Relaxed structures: P-4m2 Si3Ge(112) [diamond structure (110)] on Pnma LaGaO3(001)

1 cell of Si3Ge(112) on 1 of LaGaO3(001), with [1-10] along [100]; the film is strained by +0.4% and +0.2% in the plane and −0.1% along its normal. The learned potential PET-MAD placed the film on the substrate, for up to three pairs of terminations. DFT then relaxed up to 6 Å on each side of the interface, with the rest of the substrate held and the rest of the film rigid, and the same atoms of each slab alone.

The interface (Ga14Ge12H4La14O42Si36), relaxed in r2SCAN+rVV10:
122
Lattice="5.4908 0 0 0 7.7711 0 0 0 56" pbc="T T F"
O 4.547 0.043 6.656
O 4.545 3.844 6.656
O 2.488 5.83 7.265
La 0.047 1.947 7.575
La 5.476 5.832 7.579
O 2.627 1.942 7.72
Ga 2.943 3.956 7.661
Ga 2.944 7.705 7.661
O 1.28 4.029 8.813
O 1.281 7.627 8.816
O 3.949 4.169 9.263
O 3.951 7.482 9.261
O 5.372 1.943 9.989
La 2.821 1.944 10.343
Ga 0.012 0.014 10.375
Ga 0.012 3.873 10.376
La 2.604 5.829 10.358
O 0.125 5.828 10.717
O 1.51 0.305 11.615
O 1.51 3.58 11.615
O 4.265 0.287 11.902
O 4.265 3.599 11.902
O 2.795 5.828 12.753
Ga 2.745 0 13.135
La 0.122 1.943 13.107
Ga 2.745 3.886 13.135
La 5.369 5.828 13.163
O 2.696 1.943 13.517
O 1.226 4.173 14.368
O 1.226 7.484 14.368
O 3.972 4.173 14.657
O 3.972 7.484 14.657
O 5.441 1.943 15.509
Ga 0 0 15.89
La 2.867 1.943 15.918
Ga 0 3.886 15.89
La 2.624 5.828 15.862
O 0.05 5.828 16.272
O 1.519 0.287 17.123
O 1.519 3.599 17.123
O 4.265 0.287 17.412
O 4.265 3.599 17.412
O 2.795 5.828 18.264
Ga 2.745 0 18.645
La 0.122 1.943 18.617
Ga 2.745 3.886 18.645
La 5.369 5.828 18.674
O 2.696 1.943 19.027
O 1.203 4.144 19.823
O 1.199 7.512 19.818
O 3.972 4.092 20.198
O 3.97 7.565 20.2
O 5.461 1.943 21.143
La 2.64 5.828 21.321
La 2.887 1.949 21.43
Ga 0.039 3.9 21.404
Ga 0.038 7.757 21.402
O 0.008 5.829 21.673
O 1.651 0.101 22.482
O 1.648 3.789 22.494
O 4.523 0.138 23.16
O 4.518 3.746 23.152
O 2.813 5.83 23.743
Ga 2.826 0.002 24.017
O 2.697 1.943 23.969
Ga 2.831 3.886 24.035
La 0.155 5.826 24.151
La 0.26 1.945 24.262
O 1.411 3.967 25.364
O 1.429 7.686 25.362
Ge 3.72 1.956 26.721
Si 3.717 5.8 26.738
Si 2.284 3.913 26.884
Si 2.331 7.731 26.865
Ge 0.842 0.001 28.728
Si 0.84 3.87 28.745
Si 4.978 5.798 28.72
Si 4.952 1.959 28.767
Si 2.231 0.014 30.684
Si 3.605 1.933 30.691
Si 2.235 3.858 30.659
Ge 3.601 5.826 30.673
Si 4.982 1.897 32.606
Ge 0.845 3.878 32.615
Si 4.979 5.856 32.626
Si 0.874 7.762 32.616
Si 2.236 7.735 34.542
Ge 3.591 1.944 34.552
Si 2.233 3.923 34.562
Si 3.62 5.828 34.553
Ge 0.845 0.01 36.489
Si 4.979 1.989 36.499
Si 0.874 3.894 36.49
Si 4.982 5.801 36.479
Si 2.233 0.055 38.436
Si 3.62 1.961 38.427
Si 2.236 3.867 38.416
Ge 3.591 5.848 38.426
Si 0.874 0.027 40.364
Si 4.982 1.934 40.353
Ge 0.845 3.914 40.362
Si 4.979 5.893 40.373
Si 2.236 0 42.29
Ge 3.591 1.98 42.299
Si 2.233 3.959 42.31
Si 3.62 5.864 42.301
Ge 0.854 0.034 44.237
Si 4.985 2.01 44.245
Si 0.866 3.928 44.226
Si 4.979 5.838 44.218
Si 2.232 3.902 46.145
Si 2.248 0.066 46.18
Si 3.605 1.989 46.15
Ge 3.607 5.864 46.176
Si 0.848 0.062 48.063
Si 4.97 1.965 48.059
Ge 0.839 3.914 48.076
Si 5.021 5.896 48.095
H 1.697 0.093 49.294
H 4.107 1.962 49.279
H 1.741 3.89 49.322
H 4.151 5.899 49.309

The strained slab of P-4m2 Si3Ge(112) [diamond structure (110)] alone (Ge12H4Si36), relaxed in r2SCAN+rVV10:
52
Lattice="5.4908 0 0 0 7.7711 0 0 0 36" pbc="T T F"
Ge 3.9 1.959 6.596
Si 3.717 5.797 6.862
Si 2.702 0.048 7.438
Si 2.642 3.816 7.466
Si 5.033 5.793 8.818
Ge 0.848 0.025 8.881
Si 4.916 1.956 8.86
Si 0.844 3.836 8.918
Si 2.261 0.005 10.849
Si 3.63 1.923 10.831
Si 2.269 3.852 10.826
Ge 3.653 5.82 10.799
Si 5.002 1.89 12.762
Ge 0.866 3.87 12.771
Si 4.999 5.849 12.782
Si 0.894 7.754 12.772
Ge 3.611 1.936 14.708
Si 2.254 3.915 14.718
Si 3.64 5.82 14.709
Si 2.256 7.727 14.699
Ge 0.866 0.003 16.645
Si 0.894 3.887 16.646
Si 5.002 5.793 16.636
Si 4.999 1.981 16.655
Si 2.254 0.048 18.592
Si 3.64 1.953 18.583
Si 2.256 3.86 18.572
Ge 3.611 5.84 18.582
Si 0.894 0.019 20.52
Si 5.002 1.926 20.509
Ge 0.866 3.906 20.518
Si 4.999 5.885 20.529
Si 2.256 7.763 22.446
Ge 3.611 1.973 22.455
Si 2.254 3.951 22.466
Si 3.64 5.857 22.457
Ge 0.874 0.027 24.393
Si 5.005 2.002 24.401
Si 0.886 3.92 24.382
Si 5 5.831 24.374
Si 2.268 0.058 26.336
Si 3.625 1.982 26.307
Si 2.252 3.895 26.302
Ge 3.627 5.856 26.333
Si 0.869 0.054 28.219
Si 4.99 1.957 28.215
Ge 0.859 3.907 28.232
Si 5.041 5.888 28.251
H 1.717 0.085 29.45
H 4.127 1.954 29.436
H 1.761 3.883 29.478
H 4.171 5.891 29.465

The interface (Ga14Ge12H4La14O42Si36), relaxed in r2SCAN+rVV10:
122
Lattice="5.4908 0 0 0 7.7711 0 0 0 56" pbc="T T F"
O 4.388 7.751 6.648
O 0.704 3.737 6.674
O 2.873 5.605 7.334
Ga 2.332 3.85 7.636
La 5.309 5.69 7.637
La 5.369 1.809 7.691
Ga 2.888 7.601 7.701
O 2.819 2.04 7.836
O 1.222 7.546 8.546
O 4.173 4.099 9.187
O 1.477 4.109 9.285
O 3.905 7.564 9.345
O 0.019 1.887 10.111
La 2.812 2.017 10.424
Ga 5.462 0.005 10.531
Ga 0.026 3.872 10.502
La 2.698 5.786 10.462
O 0.095 5.875 10.827
O 1.559 0.274 11.656
O 1.473 3.578 11.823
O 4.265 0.287 12.014
O 4.265 3.599 12.014
O 2.795 5.828 12.866
Ga 2.745 0 13.248
La 0.122 1.943 13.219
Ga 2.745 3.886 13.248
La 5.369 5.828 13.276
O 2.696 1.943 13.629
O 1.226 4.173 14.481
O 1.226 7.484 14.481
O 3.972 4.173 14.77
O 3.972 7.484 14.77
O 5.441 1.943 15.621
Ga 0 0 16.003
La 2.867 1.943 16.031
Ga 0 3.886 16.003
La 2.624 5.828 15.975
O 0.05 5.828 16.384
O 1.519 0.287 17.236
O 1.519 3.599 17.236
O 4.265 0.287 17.525
O 4.265 3.599 17.525
O 2.795 5.828 18.377
La 0.122 1.943 18.73
Ga 2.745 0 18.758
Ga 2.745 3.886 18.758
La 5.369 5.828 18.786
O 2.696 1.943 19.14
O 1.184 7.487 19.912
O 1.311 4.189 20.071
O 4.055 4.042 20.191
O 3.94 7.65 20.324
O 0.207 1.961 21.259
Ga 0.046 0.013 21.479
Ga 5.485 3.903 21.506
La 2.726 5.78 21.484
La 2.828 1.933 21.554
O 5.298 5.848 21.71
O 1.638 7.674 22.592
O 4.152 3.573 22.921
O 1.332 4.032 22.987
O 4.474 0.31 23.172
O 3.081 5.871 23.933
O 2.447 1.901 24.011
Ga 2.799 0.033 24.147
La 0.052 5.917 24.109
La 0.114 2.123 24.338
Ga 2.812 3.905 24.334
O 1.438 7.354 25.497
O 4.557 4.312 25.561
Ge 3.788 1.159 26.75
Si 2.245 3.089 26.845
Si 3.687 4.876 26.936
Si 2.403 7.009 26.872
Si 5.042 1.132 28.774
Si 0.899 3.056 28.775
Si 5.092 5.009 28.792
Ge 0.962 6.963 28.773
Si 3.7 1.121 30.709
Si 2.317 3.039 30.674
Ge 3.671 5.015 30.712
Si 2.324 6.983 30.728
Si 5.065 1.086 32.633
Ge 0.929 3.067 32.642
Si 0.958 6.951 32.644
Si 5.063 5.045 32.653
Ge 3.674 1.133 34.579
Si 2.317 3.112 34.59
Si 3.703 5.017 34.58
Si 2.32 6.924 34.57
Si 5.063 1.178 36.527
Si 0.958 3.083 36.517
Si 5.065 4.99 36.507
Ge 0.929 6.971 36.516
Si 2.32 3.056 38.444
Si 3.703 1.15 38.454
Ge 3.674 5.037 38.453
Si 2.317 7.016 38.463
Si 5.065 1.123 40.38
Ge 0.929 3.103 40.39
Si 5.063 5.082 40.4
Si 0.958 6.987 40.391
Ge 3.674 1.169 42.327
Si 2.317 3.148 42.337
Si 3.703 5.053 42.328
Si 2.32 6.96 42.317
Si 5.063 5.027 44.245
Si 5.068 1.199 44.272
Si 0.95 3.117 44.253
Ge 0.938 6.995 44.264
Si 3.688 1.179 46.178
Si 2.315 3.091 46.173
Ge 3.69 5.053 46.204
Si 2.332 7.026 46.207
Si 5.053 1.154 48.086
Ge 0.923 3.103 48.103
Si 5.105 5.085 48.122
Si 0.932 7.022 48.09
H 4.19 1.151 49.307
H 1.825 3.079 49.349
H 4.235 5.088 49.336
H 1.781 7.053 49.321
